Relaxed structures from a DFT study of an adlayer of atomic C on Si-terminated tetragonal WSi2(112)

They can include metastable forms and reference structures, such as a clean host or a free molecule. Learned potentials proposed many of the starting structures, and made any amorphous part.

A slab (CSi60W24), relaxed in rev-vdW-DF2 with the first 48 atoms held:
85
Lattice="12.8777 0 0 -3.2607 9.6582 0 0 0 22.5" pbc="T T F"
Si 3.079 3.092 6
Si 9.518 3.092 6
Si -0.154 6.311 6
Si 6.285 6.311 6
Si 3.051 9.531 6
Si 9.49 9.531 6
Si 5.51 2.3 6.67
Si 11.949 2.3 6.67
Si 2.276 5.519 6.67
Si 8.715 5.519 6.67
Si -0.957 8.739 6.67
Si 5.482 8.739 6.67
W 1.479 1.485 7.322
W 7.918 1.485 7.322
W 4.685 4.705 7.322
W 11.124 4.705 7.322
W 1.451 7.924 7.322
W 7.89 7.924 7.322
Si 3.887 0.671 7.973
Si 10.326 0.671 7.973
Si 0.654 3.89 7.973
Si 7.093 3.89 7.973
Si 3.86 7.109 7.973
Si 10.299 7.109 7.973
Si 3.085 3.098 8.643
Si 9.524 3.098 8.643
Si -0.148 6.317 8.643
Si 6.29 6.317 8.643
Si 3.057 9.537 8.643
Si 9.496 9.537 8.643
W 5.493 2.283 9.294
W 11.932 2.283 9.294
W 2.26 5.503 9.294
W 8.699 5.503 9.294
W -0.973 8.722 9.294
W 5.465 8.722 9.294
Si 1.462 1.468 9.946
Si 7.901 1.468 9.946
Si 4.668 4.688 9.946
Si 11.107 4.688 9.946
Si 1.435 7.907 9.946
Si 7.874 7.907 9.946
Si 3.893 0.676 10.616
Si 10.332 0.676 10.616
Si 0.66 3.896 10.616
Si 7.099 3.896 10.616
Si 3.866 7.115 10.616
Si 10.304 7.115 10.616
W 3.071 3.09 11.278
W 9.512 3.093 11.272
W -0.151 6.305 11.285
W 6.283 6.313 11.272
W 3.045 9.52 11.27
W 9.494 9.53 11.308
Si 5.503 2.296 11.873
Si 11.946 2.298 11.884
Si 2.275 5.508 11.879
Si 8.691 5.515 11.891
Si -0.963 8.739 11.91
Si 5.482 8.729 11.879
Si 1.484 1.485 12.733
Si 11.099 4.716 12.729
Si 1.467 7.902 12.665
Si 7.869 1.458 12.753
Si 4.658 4.679 12.761
Si 7.846 7.912 12.762
W 3.93 0.697 13.178
W 10.333 0.719 13.182
W 0.676 3.933 13.186
W 7.121 3.909 13.171
W 3.887 7.143 13.185
W 10.331 7.159 13.235
Si 3.057 3.073 13.894
Si 9.472 3.099 13.874
Si -0.154 6.316 13.917
Si 6.264 6.31 13.883
Si 2.998 9.513 13.887
Si 12.619 0.003 13.95
Si 5.516 2.39 14.374
Si 11.811 2.564 14.402
Si 2.339 5.551 14.388
Si 8.716 5.555 14.415
Si 5.382 8.948 14.395
Si -0.643 8.676 14.566
C -2.427 8.525 14.812

A slab (C3Si60W24), relaxed in rev-vdW-DF2 with the first 48 atoms held:
87
Lattice="12.8777 0 0 -3.2607 9.6582 0 0 0 22.5" pbc="T T F"
Si 3.079 3.092 6
Si 9.518 3.092 6
Si -0.154 6.311 6
Si 6.285 6.311 6
Si 3.051 9.531 6
Si 9.49 9.531 6
Si 5.51 2.3 6.67
Si 11.949 2.3 6.67
Si 2.276 5.519 6.67
Si 8.715 5.519 6.67
Si -0.957 8.739 6.67
Si 5.482 8.739 6.67
W 1.479 1.485 7.322
W 7.918 1.485 7.322
W 4.685 4.705 7.322
W 11.124 4.705 7.322
W 1.451 7.924 7.322
W 7.89 7.924 7.322
Si 3.887 0.671 7.973
Si 10.326 0.671 7.973
Si 0.654 3.89 7.973
Si 7.093 3.89 7.973
Si 3.86 7.109 7.973
Si 10.299 7.109 7.973
Si 3.085 3.098 8.643
Si 9.524 3.098 8.643
Si -0.148 6.317 8.643
Si 6.29 6.317 8.643
Si 3.057 9.537 8.643
Si 9.496 9.537 8.643
W 5.493 2.283 9.294
W 11.932 2.283 9.294
W 2.26 5.503 9.294
W 8.699 5.503 9.294
W -0.973 8.722 9.294
W 5.465 8.722 9.294
Si 1.462 1.468 9.946
Si 7.901 1.468 9.946
Si 4.668 4.688 9.946
Si 11.107 4.688 9.946
Si 1.435 7.907 9.946
Si 7.874 7.907 9.946
Si 3.893 0.676 10.616
Si 10.332 0.676 10.616
Si 0.66 3.896 10.616
Si 7.099 3.896 10.616
Si 3.866 7.115 10.616
Si 10.304 7.115 10.616
W 3.067 3.076 11.253
W 9.501 3.122 11.31
W -0.155 6.309 11.268
W 6.27 6.299 11.293
W 3.079 9.514 11.305
W 9.498 9.54 11.261
Si 5.506 2.256 11.902
Si 11.947 2.315 11.876
Si 2.239 5.505 11.891
Si 8.71 5.559 11.925
Si -0.947 8.746 11.873
Si 5.519 8.741 11.929
Si 4.603 4.636 12.643
Si 1.471 1.461 12.711
Si 7.956 1.472 12.719
Si 11.103 4.739 12.718
Si 1.419 7.899 12.766
Si 7.83 7.877 12.913
W 3.927 0.687 13.186
W 10.393 0.759 13.189
W 0.67 3.916 13.166
W 7.095 3.91 13.212
W 3.87 7.106 13.21
W 10.371 7.186 13.177
Si 9.51 9.524 13.849
Si 3.021 3.083 13.877
Si 9.538 3.078 13.94
Si -0.173 6.289 13.871
Si 3.061 9.589 13.925
Si 6.009 6.045 13.99
Si -0.695 2.22 14.382
Si 5.342 2.512 14.432
Si 2.227 5.583 14.441
Si -0.917 8.843 14.392
C 8.448 4.369 14.691
C 4.347 8.467 14.663
Si 8.75 6.192 14.815
C 7.177 7.213 14.784
Si 6.17 8.794 14.835

A slab (C3Si60W24), relaxed in rev-vdW-DF2 with the first 48 atoms held:
87
Lattice="12.8777 0 0 -3.2607 9.6582 0 0 0 22.5" pbc="T T F"
Si 3.079 3.092 6
Si 9.518 3.092 6
Si -0.154 6.311 6
Si 6.285 6.311 6
Si 3.051 9.531 6
Si 9.49 9.531 6
Si 5.51 2.3 6.67
Si 11.949 2.3 6.67
Si 2.276 5.519 6.67
Si 8.715 5.519 6.67
Si -0.957 8.739 6.67
Si 5.482 8.739 6.67
W 1.479 1.485 7.322
W 7.918 1.485 7.322
W 4.685 4.705 7.322
W 11.124 4.705 7.322
W 1.451 7.924 7.322
W 7.89 7.924 7.322
Si 3.887 0.671 7.973
Si 10.326 0.671 7.973
Si 0.654 3.89 7.973
Si 7.093 3.89 7.973
Si 3.86 7.109 7.973
Si 10.299 7.109 7.973
Si 3.085 3.098 8.643
Si 9.524 3.098 8.643
Si -0.148 6.317 8.643
Si 6.29 6.317 8.643
Si 3.057 9.537 8.643
Si 9.496 9.537 8.643
W 5.493 2.283 9.294
W 11.932 2.283 9.294
W 2.26 5.503 9.294
W 8.699 5.503 9.294
W -0.973 8.722 9.294
W 5.465 8.722 9.294
Si 1.462 1.468 9.946
Si 7.901 1.468 9.946
Si 4.668 4.688 9.946
Si 11.107 4.688 9.946
Si 1.435 7.907 9.946
Si 7.874 7.907 9.946
Si 3.893 0.676 10.616
Si 10.332 0.676 10.616
Si 0.66 3.896 10.616
Si 7.099 3.896 10.616
Si 3.866 7.115 10.616
Si 10.304 7.115 10.616
W 3.068 3.076 11.253
W 9.502 3.122 11.31
W -0.155 6.309 11.269
W 6.269 6.3 11.293
W 3.079 9.513 11.306
W 9.498 9.541 11.26
Si 5.507 2.256 11.902
Si 11.947 2.314 11.875
Si 2.24 5.504 11.888
Si 8.709 5.561 11.925
Si -0.946 8.745 11.873
Si 5.519 8.742 11.927
Si 4.602 4.636 12.645
Si 1.47 1.462 12.707
Si 7.954 1.472 12.721
Si 11.102 4.739 12.715
Si 1.417 7.901 12.768
Si 7.83 7.876 12.914
W 3.928 0.685 13.185
W 10.393 0.76 13.191
W 0.672 3.913 13.167
W 7.096 3.912 13.212
W 3.87 7.107 13.21
W 10.371 7.187 13.178
Si 9.502 9.53 13.848
Si 3.02 3.084 13.877
Si 9.537 3.081 13.939
Si -0.184 6.291 13.874
Si 3.06 9.591 13.927
Si 6.009 6.045 13.99
Si -0.715 2.24 14.383
Si 5.336 2.521 14.432
Si 2.198 5.613 14.432
Si -0.957 8.891 14.392
C 8.448 4.371 14.691
C 4.346 8.467 14.663
Si 8.75 6.194 14.816
C 7.176 7.213 14.784
Si 6.168 8.794 14.836

A slab (C3Si60W24), relaxed in rev-vdW-DF2 with the first 48 atoms held:
87
Lattice="12.8777 0 0 -3.2607 9.6582 0 0 0 22.5" pbc="T T F"
Si 3.079 3.092 6
Si 9.518 3.092 6
Si -0.154 6.311 6
Si 6.285 6.311 6
Si 3.051 9.531 6
Si 9.49 9.531 6
Si 5.51 2.3 6.67
Si 11.949 2.3 6.67
Si 2.276 5.519 6.67
Si 8.715 5.519 6.67
Si -0.957 8.739 6.67
Si 5.482 8.739 6.67
W 1.479 1.485 7.322
W 7.918 1.485 7.322
W 4.685 4.705 7.322
W 11.124 4.705 7.322
W 1.451 7.924 7.322
W 7.89 7.924 7.322
Si 3.887 0.671 7.973
Si 10.326 0.671 7.973
Si 0.654 3.89 7.973
Si 7.093 3.89 7.973
Si 3.86 7.109 7.973
Si 10.299 7.109 7.973
Si 3.085 3.098 8.643
Si 9.524 3.098 8.643
Si -0.148 6.317 8.643
Si 6.29 6.317 8.643
Si 3.057 9.537 8.643
Si 9.496 9.537 8.643
W 5.493 2.283 9.294
W 11.932 2.283 9.294
W 2.26 5.503 9.294
W 8.699 5.503 9.294
W -0.973 8.722 9.294
W 5.465 8.722 9.294
Si 1.462 1.468 9.946
Si 7.901 1.468 9.946
Si 4.668 4.688 9.946
Si 11.107 4.688 9.946
Si 1.435 7.907 9.946
Si 7.874 7.907 9.946
Si 3.893 0.676 10.616
Si 10.332 0.676 10.616
Si 0.66 3.896 10.616
Si 7.099 3.896 10.616
Si 3.866 7.115 10.616
Si 10.304 7.115 10.616
W 3.095 3.078 11.299
W 9.528 3.079 11.312
W -0.164 6.292 11.264
W 6.271 6.324 11.28
W 3.024 9.526 11.273
W 9.499 9.533 11.281
Si 5.524 2.304 11.919
Si 11.959 2.312 11.904
Si 2.298 5.501 11.879
Si 8.735 5.526 11.876
Si -0.991 8.717 11.898
Si 5.462 8.754 11.918
Si 1.377 7.862 12.618
Si 1.491 1.478 12.669
Si 4.711 4.69 12.705
Si 7.844 7.942 12.736
Si 7.831 1.477 12.829
Si 11.131 4.693 12.752
W 7.137 3.984 13.146
W 3.887 0.671 13.212
W 10.401 0.72 13.209
W 0.719 3.915 13.203
W 10.326 7.15 13.163
W 3.891 7.154 13.216
Si 3.065 3.119 13.921
Si -0.205 6.296 13.882
Si 6.194 6.285 13.924
Si 9.505 9.528 13.906
Si 9.414 3.302 13.977
Si 2.767 9.27 13.983
Si 2.161 5.746 14.363
Si 8.518 5.9 14.369
Si -0.93 8.725 14.446
Si 5.272 9.217 14.504
Si -0.626 2.219 14.576
C 7.181 0.84 14.731
C 4.371 2.036 14.661
C 10.454 2.082 14.793
Si 6.182 2.41 14.81

A slab (C3Si60W24), relaxed in rev-vdW-DF2 with the first 48 atoms held:
87
Lattice="12.8777 0 0 -3.2607 9.6582 0 0 0 22.5" pbc="T T F"
Si 3.079 3.092 6
Si 9.518 3.092 6
Si -0.154 6.311 6
Si 6.285 6.311 6
Si 3.051 9.531 6
Si 9.49 9.531 6
Si 5.51 2.3 6.67
Si 11.949 2.3 6.67
Si 2.276 5.519 6.67
Si 8.715 5.519 6.67
Si -0.957 8.739 6.67
Si 5.482 8.739 6.67
W 1.479 1.485 7.322
W 7.918 1.485 7.322
W 4.685 4.705 7.322
W 11.124 4.705 7.322
W 1.451 7.924 7.322
W 7.89 7.924 7.322
Si 3.887 0.671 7.973
Si 10.326 0.671 7.973
Si 0.654 3.89 7.973
Si 7.093 3.89 7.973
Si 3.86 7.109 7.973
Si 10.299 7.109 7.973
Si 3.085 3.098 8.643
Si 9.524 3.098 8.643
Si -0.148 6.317 8.643
Si 6.29 6.317 8.643
Si 3.057 9.537 8.643
Si 9.496 9.537 8.643
W 5.493 2.283 9.294
W 11.932 2.283 9.294
W 2.26 5.503 9.294
W 8.699 5.503 9.294
W -0.973 8.722 9.294
W 5.465 8.722 9.294
Si 1.462 1.468 9.946
Si 7.901 1.468 9.946
Si 4.668 4.688 9.946
Si 11.107 4.688 9.946
Si 1.435 7.907 9.946
Si 7.874 7.907 9.946
Si 3.893 0.676 10.616
Si 10.332 0.676 10.616
Si 0.66 3.896 10.616
Si 7.099 3.896 10.616
Si 3.866 7.115 10.616
Si 10.304 7.115 10.616
W 3.082 3.092 11.272
W 9.528 3.084 11.312
W -0.167 6.31 11.273
W 6.278 6.301 11.272
W 3.042 9.537 11.31
W 9.473 9.516 11.253
Si 5.513 2.304 11.912
Si 11.962 2.278 11.944
Si 2.261 5.541 11.87
Si 8.733 5.507 11.882
Si -0.965 8.708 11.898
Si 5.444 8.737 11.909
Si 1.507 1.547 12.592
Si 7.85 7.904 12.572
Si 7.899 1.5 12.749
Si 4.668 4.703 12.664
Si 11.165 4.688 12.735
Si 1.394 7.882 12.81
W 3.929 0.715 13.223
W 10.355 0.684 13.225
W 0.733 3.924 13.195
W 7.122 3.939 13.2
W 3.892 7.109 13.168
W 10.304 7.171 13.219
Si 3.094 3.091 13.913
Si 9.481 3.144 13.944
Si -0.211 6.324 13.913
Si 6.243 6.279 13.894
Si 3.222 9.412 13.966
Si 9.096 9.176 14.239
Si 2.349 5.547 14.36
Si 8.645 5.701 14.357
Si -1.335 9.367 14.445
Si 5.682 8.604 14.452
Si 5.443 2.604 14.586
C 10.729 2.058 14.727
C 5.272 0.805 14.789
Si -0.315 2.252 14.798
C 0.528 0.646 15.19

A slab (C6Si60W24), relaxed in rev-vdW-DF2 with the first 48 atoms held:
90
Lattice="12.8777 0 0 -3.2607 9.6582 0 0 0 22.5" pbc="T T F"
Si 3.079 3.092 6
Si 9.518 3.092 6
Si -0.154 6.311 6
Si 6.285 6.311 6
Si 3.051 9.531 6
Si 9.49 9.531 6
Si 5.51 2.3 6.67
Si 11.949 2.3 6.67
Si 2.276 5.519 6.67
Si 8.715 5.519 6.67
Si -0.957 8.739 6.67
Si 5.482 8.739 6.67
W 1.479 1.485 7.322
W 7.918 1.485 7.322
W 4.685 4.705 7.322
W 11.124 4.705 7.322
W 1.451 7.924 7.322
W 7.89 7.924 7.322
Si 3.887 0.671 7.973
Si 10.326 0.671 7.973
Si 0.654 3.89 7.973
Si 7.093 3.89 7.973
Si 3.86 7.109 7.973
Si 10.299 7.109 7.973
Si 3.085 3.098 8.643
Si 9.524 3.098 8.643
Si -0.148 6.317 8.643
Si 6.29 6.317 8.643
Si 3.057 9.537 8.643
Si 9.496 9.537 8.643
W 5.493 2.283 9.294
W 11.932 2.283 9.294
W 2.26 5.503 9.294
W 8.699 5.503 9.294
W -0.973 8.722 9.294
W 5.465 8.722 9.294
Si 1.462 1.468 9.946
Si 7.901 1.468 9.946
Si 4.668 4.688 9.946
Si 11.107 4.688 9.946
Si 1.435 7.907 9.946
Si 7.874 7.907 9.946
Si 3.893 0.676 10.616
Si 10.332 0.676 10.616
Si 0.66 3.896 10.616
Si 7.099 3.896 10.616
Si 3.866 7.115 10.616
Si 10.304 7.115 10.616
W 3.084 3.088 11.263
W 9.507 3.086 11.336
W -0.163 6.316 11.29
W 6.274 6.296 11.29
W 3.062 9.504 11.342
W 9.471 9.535 11.251
Si 5.515 2.272 11.914
Si 11.961 2.3 11.932
Si 2.245 5.508 11.882
Si -0.97 8.729 11.897
Si 5.47 8.724 11.936
Si 8.714 5.526 11.958
Si 7.895 7.929 12.51
Si 1.505 1.536 12.578
Si 4.653 4.699 12.57
Si 7.951 1.489 12.711
Si 11.158 4.739 12.695
Si 1.397 7.919 12.765
W 3.913 0.717 13.24
W 10.397 0.684 13.247
W 0.717 3.915 13.178
W 10.322 7.207 13.206
W 7.089 3.913 13.25
W 3.89 7.102 13.253
Si 3.016 3.078 13.902
Si -0.268 6.295 13.94
Si 9.715 3.279 13.982
Si 3.326 9.639 14.027
Si 5.965 5.969 14.215
Si 9.12 9.143 14.268
Si 2.097 5.723 14.361
Si -1.311 9.315 14.432
Si 5.288 2.694 14.643
C 10.855 2.04 14.696
C 8.436 4.375 14.702
C 4.471 8.393 14.719
C 5.219 0.872 14.795
Si -0.198 2.237 14.844
Si 8.673 6.2 14.83
Si 6.286 8.581 14.832
C 0.575 0.6 15.206
C 7.08 7.005 15.206

A slab (C6Si60W24), relaxed in rev-vdW-DF2 with the first 48 atoms held:
90
Lattice="12.8777 0 0 -3.2607 9.6582 0 0 0 22.5" pbc="T T F"
Si 3.079 3.092 6
Si 9.518 3.092 6
Si -0.154 6.311 6
Si 6.285 6.311 6
Si 3.051 9.531 6
Si 9.49 9.531 6
Si 5.51 2.3 6.67
Si 11.949 2.3 6.67
Si 2.276 5.519 6.67
Si 8.715 5.519 6.67
Si -0.957 8.739 6.67
Si 5.482 8.739 6.67
W 1.479 1.485 7.322
W 7.918 1.485 7.322
W 4.685 4.705 7.322
W 11.124 4.705 7.322
W 1.451 7.924 7.322
W 7.89 7.924 7.322
Si 3.887 0.671 7.973
Si 10.326 0.671 7.973
Si 0.654 3.89 7.973
Si 7.093 3.89 7.973
Si 3.86 7.109 7.973
Si 10.299 7.109 7.973
Si 3.085 3.098 8.643
Si 9.524 3.098 8.643
Si -0.148 6.317 8.643
Si 6.29 6.317 8.643
Si 3.057 9.537 8.643
Si 9.496 9.537 8.643
W 5.493 2.283 9.294
W 11.932 2.283 9.294
W 2.26 5.503 9.294
W 8.699 5.503 9.294
W -0.973 8.722 9.294
W 5.465 8.722 9.294
Si 1.462 1.468 9.946
Si 7.901 1.468 9.946
Si 4.668 4.688 9.946
Si 11.107 4.688 9.946
Si 1.435 7.907 9.946
Si 7.874 7.907 9.946
Si 3.893 0.676 10.616
Si 10.332 0.676 10.616
Si 0.66 3.896 10.616
Si 7.099 3.896 10.616
Si 3.866 7.115 10.616
Si 10.304 7.115 10.616
W 3.112 3.092 11.294
W 9.556 3.067 11.322
W -0.17 6.314 11.296
W 6.273 6.294 11.289
W 3.03 9.523 11.253
W 9.461 9.525 11.294
Si 5.542 2.29 11.909
Si 11.995 2.295 11.928
Si 2.295 5.521 11.866
Si 8.716 5.489 11.92
Si 5.437 8.719 11.875
Si -1.004 8.778 11.919
Si 7.946 1.53 12.608
Si 7.838 7.849 12.639
Si 1.382 7.94 12.575
Si 4.715 4.678 12.69
Si 11.201 4.678 12.676
Si 1.425 1.435 12.911
W 10.352 0.638 13.216
W 3.945 0.701 13.211
W 7.16 3.918 13.236
W 0.758 3.965 13.228
W 10.331 7.119 13.215
W 3.844 7.19 13.212
Si 3.139 3.16 13.894
Si -0.122 6.273 13.929
Si 9.585 3.184 13.964
Si 6.082 6.446 13.97
Si 9.213 9.226 14.01
Si 2.645 9.165 14.235
Si 2.377 5.586 14.352
Si 5.112 9.304 14.449
C 10.862 2.011 14.637
Si 8.922 5.5 14.594
C 4.338 2.059 14.731
C 0.793 0.73 14.795
Si 6.175 2.178 14.83
C -1.212 7.468 14.768
Si -0.971 9.275 14.767
Si -0.195 2.319 14.875
C 7.162 5.349 14.851
C 6.986 0.573 15.233

A slab (C6Si60W24), relaxed in rev-vdW-DF2 with the first 48 atoms held:
90
Lattice="12.8777 0 0 -3.2607 9.6582 0 0 0 22.5" pbc="T T F"
Si 3.079 3.092 6
Si 9.518 3.092 6
Si -0.154 6.311 6
Si 6.285 6.311 6
Si 3.051 9.531 6
Si 9.49 9.531 6
Si 5.51 2.3 6.67
Si 11.949 2.3 6.67
Si 2.276 5.519 6.67
Si 8.715 5.519 6.67
Si -0.957 8.739 6.67
Si 5.482 8.739 6.67
W 1.479 1.485 7.322
W 7.918 1.485 7.322
W 4.685 4.705 7.322
W 11.124 4.705 7.322
W 1.451 7.924 7.322
W 7.89 7.924 7.322
Si 3.887 0.671 7.973
Si 10.326 0.671 7.973
Si 0.654 3.89 7.973
Si 7.093 3.89 7.973
Si 3.86 7.109 7.973
Si 10.299 7.109 7.973
Si 3.085 3.098 8.643
Si 9.524 3.098 8.643
Si -0.148 6.317 8.643
Si 6.29 6.317 8.643
Si 3.057 9.537 8.643
Si 9.496 9.537 8.643
W 5.493 2.283 9.294
W 11.932 2.283 9.294
W 2.26 5.503 9.294
W 8.699 5.503 9.294
W -0.973 8.722 9.294
W 5.465 8.722 9.294
Si 1.462 1.468 9.946
Si 7.901 1.468 9.946
Si 4.668 4.688 9.946
Si 11.107 4.688 9.946
Si 1.435 7.907 9.946
Si 7.874 7.907 9.946
Si 3.893 0.676 10.616
Si 10.332 0.676 10.616
Si 0.66 3.896 10.616
Si 7.099 3.896 10.616
Si 3.866 7.115 10.616
Si 10.304 7.115 10.616
W 6.27 6.287 11.235
W 3.086 3.102 11.267
W 9.519 3.076 11.331
W -0.176 6.324 11.346
W 3.05 9.525 11.284
W 9.478 9.522 11.307
Si 5.514 2.279 11.889
Si 11.965 2.307 11.924
Si 2.297 5.537 11.908
Si 8.679 5.483 11.921
Si 5.437 8.726 11.897
Si -0.95 8.788 11.932
Si 4.712 4.663 12.525
Si 7.872 7.899 12.483
Si 11.125 4.737 12.695
Si 1.478 7.97 12.725
Si 7.898 1.42 12.752
Si 1.436 1.472 12.909
W 3.942 0.754 13.17
W 0.702 3.989 13.243
W 3.936 7.115 13.203
W 10.261 7.152 13.226
W 10.341 0.7 13.255
W 7.14 3.902 13.275
Si 3.104 3.108 13.885
Si 3.046 9.43 13.939
Si 9.728 3.278 14.022
Si -0.083 6.59 13.993
Si 9.211 9.259 14.012
Si 5.846 5.879 14.277
Si 5.707 2.146 14.394
Si 6.054 8.339 14.423
Si 2.66 5.42 14.605
C -1.315 7.779 14.639
C 0.734 0.791 14.811
C 10.796 1.97 14.758
Si -0.281 2.313 14.812
C 8.424 4.307 14.797
C 0.862 5.307 14.82
Si 8.531 6.132 14.776
Si -0.912 9.559 14.897
C 6.948 6.948 15.236

A slab (C6Si60W24), relaxed in rev-vdW-DF2 with the first 48 atoms held:
90
Lattice="12.8777 0 0 -3.2607 9.6582 0 0 0 22.5" pbc="T T F"
Si 3.079 3.092 6
Si 9.518 3.092 6
Si -0.154 6.311 6
Si 6.285 6.311 6
Si 3.051 9.531 6
Si 9.49 9.531 6
Si 5.51 2.3 6.67
Si 11.949 2.3 6.67
Si 2.276 5.519 6.67
Si 8.715 5.519 6.67
Si -0.957 8.739 6.67
Si 5.482 8.739 6.67
W 1.479 1.485 7.322
W 7.918 1.485 7.322
W 4.685 4.705 7.322
W 11.124 4.705 7.322
W 1.451 7.924 7.322
W 7.89 7.924 7.322
Si 3.887 0.671 7.973
Si 10.326 0.671 7.973
Si 0.654 3.89 7.973
Si 7.093 3.89 7.973
Si 3.86 7.109 7.973
Si 10.299 7.109 7.973
Si 3.085 3.098 8.643
Si 9.524 3.098 8.643
Si -0.148 6.317 8.643
Si 6.29 6.317 8.643
Si 3.057 9.537 8.643
Si 9.496 9.537 8.643
W 5.493 2.283 9.294
W 11.932 2.283 9.294
W 2.26 5.503 9.294
W 8.699 5.503 9.294
W -0.973 8.722 9.294
W 5.465 8.722 9.294
Si 1.462 1.468 9.946
Si 7.901 1.468 9.946
Si 4.668 4.688 9.946
Si 11.107 4.688 9.946
Si 1.435 7.907 9.946
Si 7.874 7.907 9.946
Si 3.893 0.676 10.616
Si 10.332 0.676 10.616
Si 0.66 3.896 10.616
Si 7.099 3.896 10.616
Si 3.866 7.115 10.616
Si 10.304 7.115 10.616
W 6.261 6.295 11.234
W 3.09 3.098 11.265
W 9.525 3.067 11.306
W -0.18 6.33 11.345
W 3.059 9.526 11.305
W 9.49 9.508 11.299
Si 5.535 2.3 11.874
Si 11.961 2.304 11.916
Si 2.257 5.535 11.903
Si 8.695 5.461 11.891
Si 5.459 8.714 11.927
Si -0.949 8.776 11.94
Si 4.678 4.705 12.506
Si 7.851 7.92 12.479
Si 7.939 1.465 12.726
Si 1.468 7.972 12.74
Si 11.101 4.692 12.75
Si 1.412 1.457 12.904
W 10.353 0.672 13.229
W 3.97 0.779 13.223
W 7.111 3.942 13.244
W 0.691 3.965 13.233
W 3.894 7.101 13.232
W 10.274 7.137 13.226
Si 3.057 3.105 13.863
Si 3.03 9.567 13.933
Si 9.46 3.174 13.968
Si -0.101 6.596 14.008
Si 9.197 9.249 14.014
Si 5.859 5.899 14.281
Si 5.531 2.435 14.364
Si 8.303 6.125 14.456
Si 2.622 5.358 14.628
C 10.677 2.033 14.739
C -1.329 7.798 14.653
C 0.693 0.81 14.806
Si -0.388 2.309 14.783
C 0.817 5.285 14.814
C 4.228 8.472 14.761
Si 6.055 8.573 14.779
Si -0.947 9.585 14.904
C 6.903 7.005 15.258

A slab (C9Si60W24), relaxed in rev-vdW-DF2 with the first 48 atoms held:
93
Lattice="12.8777 0 0 -3.2607 9.6582 0 0 0 22.5" pbc="T T F"
Si 3.079 3.092 6
Si 9.518 3.092 6
Si -0.154 6.311 6
Si 6.285 6.311 6
Si 3.051 9.531 6
Si 9.49 9.531 6
Si 5.51 2.3 6.67
Si 11.949 2.3 6.67
Si 2.276 5.519 6.67
Si 8.715 5.519 6.67
Si -0.957 8.739 6.67
Si 5.482 8.739 6.67
W 1.479 1.485 7.322
W 7.918 1.485 7.322
W 4.685 4.705 7.322
W 11.124 4.705 7.322
W 1.451 7.924 7.322
W 7.89 7.924 7.322
Si 3.887 0.671 7.973
Si 10.326 0.671 7.973
Si 0.654 3.89 7.973
Si 7.093 3.89 7.973
Si 3.86 7.109 7.973
Si 10.299 7.109 7.973
Si 3.085 3.098 8.643
Si 9.524 3.098 8.643
Si -0.148 6.317 8.643
Si 6.29 6.317 8.643
Si 3.057 9.537 8.643
Si 9.496 9.537 8.643
W 5.493 2.283 9.294
W 11.932 2.283 9.294
W 2.26 5.503 9.294
W 8.699 5.503 9.294
W -0.973 8.722 9.294
W 5.465 8.722 9.294
Si 1.462 1.468 9.946
Si 7.901 1.468 9.946
Si 4.668 4.688 9.946
Si 11.107 4.688 9.946
Si 1.435 7.907 9.946
Si 7.874 7.907 9.946
Si 3.893 0.676 10.616
Si 10.332 0.676 10.616
Si 0.66 3.896 10.616
Si 7.099 3.896 10.616
Si 3.866 7.115 10.616
Si 10.304 7.115 10.616
W 3.07 3.082 11.266
W 9.511 3.087 11.329
W -0.161 6.306 11.329
W 6.275 6.301 11.266
W 3.045 9.525 11.329
W 9.481 9.521 11.266
Si 5.5 2.286 11.934
Si 11.934 2.292 11.934
Si 2.262 5.512 11.933
Si 8.706 5.505 11.935
Si -0.967 8.725 11.934
Si 5.468 8.732 11.934
Si 1.485 1.493 12.496
Si 4.691 4.712 12.496
Si 7.896 7.932 12.496
Si 7.958 1.524 12.698
Si 11.163 4.742 12.697
Si 1.492 7.963 12.698
W 3.885 0.732 13.26
W 10.388 0.668 13.257
W 0.715 3.888 13.258
W 7.09 3.952 13.26
W 3.921 7.108 13.258
W 10.296 7.171 13.259
Si 6.544 0.107 14.001
Si 9.75 3.326 14.004
Si 0.077 6.545 14.001
Si 2.718 2.731 14.253
Si 5.924 5.95 14.253
Si 9.13 9.169 14.252
C 5.241 1.156 14.732
C 10.802 2.028 14.732
C 8.447 4.376 14.732
C 1.133 5.247 14.73
C -1.226 7.594 14.732
C 4.339 8.467 14.731
Si -0.248 2.124 14.814
Si 5.332 2.985 14.817
Si 2.962 5.346 14.816
Si 8.537 6.205 14.817
Si 6.167 8.565 14.816
Si -1.136 9.423 14.816
C 0.559 0.563 15.274
C 3.766 3.784 15.274
C 6.971 7.003 15.274
